Relaxed surfaces of Sc5Al4GaZnO16 (P2/m)

Miller indices refer to the conventional cell with roughly a = 5.6 Å, b = 3.2 Å, c = 31.6 Å, beta = 93.6°. A slab's termination, or an adsorbate's site, needn't be the most stable one. Unless it was free, the lattice is the bulk crystal's, which may come from another functional.

A (001) slab (8 Al, 2 Ga, 32 O, 10 Sc and 2 Zn atoms), relaxed in r2SCAN:
54
Lattice="3.233 0 0 0 5.6077 0 0 0 44.6227" pbc="T T F"
O 0.006 0.06 7.457
O 1.623 2.717 7.571
Ga 0.006 1.817 7.924
Zn 1.623 4.695 7.898
O 0.006 1.847 9.823
O 1.623 4.696 9.941
Sc 1.623 2.813 10.82
Sc 0.006 5.594 10.993
O 1.623 1.008 11.9
O 0.006 3.663 11.911
O 0.006 5.599 13.633
Al 1.623 0.917 13.759
Al 0.006 3.739 13.751
O 1.623 2.789 13.875
O 1.623 0.851 15.615
O 0.006 3.827 15.583
Sc 1.623 2.805 16.418
Sc 0.006 5.595 16.781
O 0.006 1.951 17.584
O 1.623 4.569 17.615
O 0.006 0.008 19.296
Al 0.006 1.874 19.423
Al 1.623 4.68 19.457
O 1.623 2.813 19.584
O 0.006 1.762 21.262
O 1.623 4.757 21.299
Sc 1.623 2.791 22.087
Sc 0.006 0.006 22.473
O 1.623 1.035 23.298
O 0.006 3.647 23.261
O 0.006 5.591 24.976
Al 1.623 0.923 25.137
Al 0.006 3.724 25.103
O 1.623 2.79 25.264
O 0.006 3.835 26.947
O 1.623 0.846 26.975
Sc 1.623 2.809 27.782
Sc 0.006 5.597 28.14
O 0.006 1.941 28.938
O 1.623 4.583 28.985
O 0.006 0.012 30.704
Al 0.006 1.883 30.789
Al 1.623 4.664 30.825
O 1.623 2.8 30.911
O 0.006 1.818 32.653
O 1.623 4.715 32.665
Sc 1.623 2.78 33.564
Sc 0.006 0.023 33.76
O 1.623 0.971 34.675
O 0.006 3.702 34.698
Ga 0.006 3.735 36.602
Zn 1.623 0.911 36.704
O 1.623 2.874 37.031
O 0.006 5.506 37.041

A (111) slab (32 Al, 8 Ga, 128 O, 40 Sc and 8 Zn atoms), relaxed in r2SCAN:
216
Lattice="6.4729 0 0 -0.1525 31.7024 0 0 0 27.7038" pbc="T T F"
O 1.544 21.62 7.587
O 4.604 21.63 7.567
O 3.045 18.023 7.947
O -0.037 16.894 7.97
O 1.363 25.048 8
O 4.788 25.048 7.971
Al 1.454 23.294 8.12
Al 4.691 23.302 8.104
Sc 3.088 20.25 8.339
Zn 4.795 17.53 8.501
Sc 6.302 20.807 8.528
Ga 1.432 17.568 8.683
O 1.674 1.19 8.836
O 4.804 1.182 8.858
O 6.303 23.02 8.933
O 3.075 23.36 8.963
Sc 3.09 25.647 9.08
Sc 6.323 26.209 9.072
O 1.669 4.635 9.227
O 4.807 4.638 9.247
O 1.283 19.41 9.172
O 4.842 19.476 9.174
Al 1.686 2.874 9.372
Al 4.794 2.873 9.387
O 6.332 28.47 9.404
O 3.091 29.18 9.5
Sc 3.088 31.526 9.678
Sc 0.012 0.334 9.751
O 4.526 26.859 9.964
O 1.63 26.827 10.064
O 0.005 2.764 10.179
O 3.237 2.773 10.235
O 1.511 12.426 10.182
O 4.948 12.651 10.199
Al 1.473 28.745 10.162
Al 4.711 28.762 10.153
Sc 0.01 5.301 10.295
Sc 3.241 5.802 10.338
O 3.043 21.132 10.341
O 1.52 16.597 10.428
O 1.287 30.65 10.369
Zn 1.493 14.312 10.488
O 4.76 16.389 10.479
O 4.879 30.649 10.453
Ga 4.852 14.428 10.626
O 6.358 21.182 10.555
O 3.24 8.15 10.693
O 0.021 8.879 10.813
Al 3.086 22.942 10.76
Al 6.298 23.016 10.778
O 6.266 24.872 10.768
O 3.156 24.778 10.946
Sc 0.042 11.168 10.967
Sc 3.238 11.818 11.096
O 1.451 6.496 11.211
Sc 1.463 19.976 11.17
Sc 4.702 20.043 11.155
O 5.027 6.502 11.273
Al 4.852 8.438 11.423
Al 1.642 8.435 11.457
O 3.197 14.269 11.48
Ga 6.38 16.818 11.486
Zn 3.151 17.007 11.504
O 3.199 0.656 11.617
O -0.051 14.751 11.551
O 4.688 22.782 11.607
O 1.458 22.939 11.615
O 4.642 10.35 11.653
O 0.049 0.781 11.761
O 1.814 10.34 11.834
O 6.315 18.725 11.793
Sc 1.474 25.625 11.84
Sc 4.689 25.928 11.845
O 3.099 18.908 11.949
Al 0.03 2.578 12.041
Al 3.221 2.568 11.991
O 3.218 4.537 12.041
O 0.026 4.39 12.129
O 4.717 28.395 12.06
O 1.459 28.665 12.098
Sc 1.455 31.14 12.413
Sc 4.709 31.387 12.454
O 4.825 2.457 12.833
O 1.661 2.497 12.867
O -0.056 12.019 12.888
O -0.084 26.56 12.88
O 3.014 26.606 12.894
Al 3.092 28.424 12.987
Al 6.319 28.424 13.005
Sc 4.858 5.345 13.061
Sc 1.621 5.523 13.076
O 3.314 12.256 13.132
O 1.397 20.778 13.143
O 4.796 20.764 13.17
O 1.634 8.052 13.33
Zn 6.396 13.929 13.334
O 3.155 30.225 13.251
O 6.258 30.259 13.308
O 4.859 8.326 13.36
Ga 3.185 14.172 13.373
O 3.161 16.236 13.369
O 6.36 16.587 13.39
Al 1.458 22.605 13.466
Al 4.71 22.613 13.453
O 1.527 24.436 13.625
O 4.659 24.47 13.563
Sc 4.839 10.828 13.682
Sc 1.632 11.133 13.756
Sc 6.317 19.557 13.948
Sc 3.11 19.862 14.021
O 3.29 6.22 14.141
O 6.422 6.254 14.079
Al 0.018 8.085 14.238
Al 3.239 8.077 14.251
O 1.589 14.103 14.314
O 4.788 14.454 14.335
Ga 4.764 16.518 14.331
O 3.09 22.365 14.344
O 1.691 0.431 14.396
Zn 1.553 16.761 14.369
O 6.314 22.638 14.374
O 4.794 0.465 14.453
O 3.153 9.926 14.533
O 0.079 9.912 14.561
O 4.635 18.434 14.572
Sc 6.328 25.167 14.628
Sc 3.091 25.345 14.643
Al 1.63 2.266 14.699
Al 4.856 2.266 14.717
O 1.56 4.13 14.824
O 4.935 4.084 14.81
O 1.532 18.671 14.816
O 6.288 28.193 14.837
O 3.124 28.233 14.87
Sc 3.088 31.005 15.25
Sc -0.131 31.253 15.29
O 0.017 2.025 15.605
O 3.232 2.295 15.644
O 1.45 26.3 15.575
O 4.731 26.153 15.663
Al 1.446 28.112 15.662
Al 4.728 28.122 15.713
O 4.849 11.782 15.755
Sc 3.26 4.762 15.859
Sc 0.002 5.065 15.864
O 1.633 11.965 15.911
O 6.134 20.35 15.87
O 1.427 29.909 15.943
O 0.018 7.751 16.089
O 3.261 7.908 16.096
O 3.307 20.34 16.05
O 4.75 30.034 16.086
Zn 4.798 13.683 16.2
Ga 1.569 13.872 16.218
O 1.527 15.939 16.153
O 4.752 16.421 16.224
Al 6.307 22.255 16.247
Al 3.097 22.252 16.281
O 2.922 24.188 16.431
Sc 3.246 10.647 16.549
Sc 0.013 10.714 16.533
O 0.025 24.194 16.493
Sc 4.711 18.872 16.608
Sc 1.434 19.522 16.736
O 4.793 5.912 16.758
O 1.683 5.819 16.935
Al 1.651 7.674 16.926
Al 4.863 7.748 16.944
O 1.455 21.811 16.891
O 4.709 22.54 17.01
O 1.591 9.508 17.149
Ga 3.097 16.262 17.077
O 3.189 14.301 17.224
Zn -0.017 16.378 17.216
O 0.189 0.04 17.335
O 3.07 0.041 17.251
O -0.044 14.093 17.275
O 4.906 9.558 17.363
Sc 4.707 24.888 17.366
Sc 1.466 25.389 17.409
Al 0.003 1.945 17.542
O 3.001 18.039 17.505
O -0.035 18.264 17.522
O 1.471 27.926 17.525
O 4.712 27.917 17.468
Al 3.237 1.928 17.55
O 6.319 3.863 17.64
O 3.423 3.831 17.74
Sc 1.464 30.356 17.952
Sc 4.709 30.866 18.026
O 4.858 1.51 18.204
O 1.617 2.22 18.3
Al 3.155 27.817 18.316
Al 6.263 27.816 18.332
O 3.107 11.214 18.529
O 0.193 11.28 18.532
O 3.142 26.052 18.457
O 6.28 26.055 18.477
Sc 1.626 4.481 18.632
Sc 4.859 5.043 18.624
O 4.874 7.33 18.74
O 1.646 7.67 18.77
O 3.145 29.508 18.846
O 6.275 29.5 18.867
Ga 0.044 13.122 19.021
Sc 1.646 9.883 19.176
Zn 3.154 13.16 19.203
Sc 4.861 10.44 19.364
Al 0.022 7.396 19.584
Al 3.258 7.388 19.599
O 0.113 5.642 19.704
O 3.16 5.642 19.733
O 1.513 13.796 19.734
O 4.904 12.667 19.757
O 3.345 9.06 20.137
O 6.405 9.07 20.117
